Relaxed crystal structures

PbS2 (P42/nmc), relaxed in HSE06+D3:
{"group": "P4_2/nmc", "origin": 2, "cell": {"a": 3.906, "c": 10.031}, "sites": [["Pb", "2a", 0.75, 0.25, 0.75], ["S", "4d", 0.25, 0.25, 0.0962]]}
